Relaxed structures: Pm-3m MgAg(110) on P4mm BaTiO3(110)

3 cells of MgAg(110) on 2 of BaTiO3(110), with [1-11] along [1-10]; the film is strained by +0.3% and −1.2% in the plane and +0.3% along its normal. The learned potential PET-MAD placed the film on the substrate, for up to three pairs of terminations. DFT then relaxed up to 6 Å on each side of the interface, with the rest of the substrate held and the rest of the film rigid, and the same atoms of each slab alone.

The strained slab of Pm-3m MgAg(110) alone (15 Ag and 15 Mg atoms), relaxed in r2SCAN+rVV10:
30
Lattice="0 5.6231 0 -8.0758 0 0 0 0 23.04" pbc="T T F"
Mg -2.456 1.069 6.712
Mg -5.148 2.944 6.712
Mg -7.84 4.818 6.712
Ag -5.148 0.132 6.975
Ag -7.84 2.006 6.975
Ag -2.456 3.881 6.975
Ag -1.112 0.129 9.146
Ag -3.804 2.004 9.146
Ag -6.496 3.878 9.146
Mg -6.496 1.066 9.21
Mg -1.112 2.941 9.21
Mg -3.804 4.815 9.21
Ag -5.151 0.128 11.528
Mg -2.459 1.065 11.528
Ag -7.843 2.002 11.528
Mg -5.151 2.94 11.528
Ag -2.459 3.877 11.528
Mg -7.843 4.814 11.528
Mg -6.497 1.064 13.795
Mg -1.113 2.938 13.795
Mg -3.805 4.812 13.795
Ag -1.114 0.129 13.872
Ag -3.806 2.003 13.872
Ag -6.497 3.878 13.872
Ag -5.147 0.133 16.014
Ag -7.839 2.007 16.014
Ag -2.455 3.882 16.014
Mg -2.456 1.07 16.241
Mg -5.148 2.944 16.241
Mg -7.84 4.819 16.241
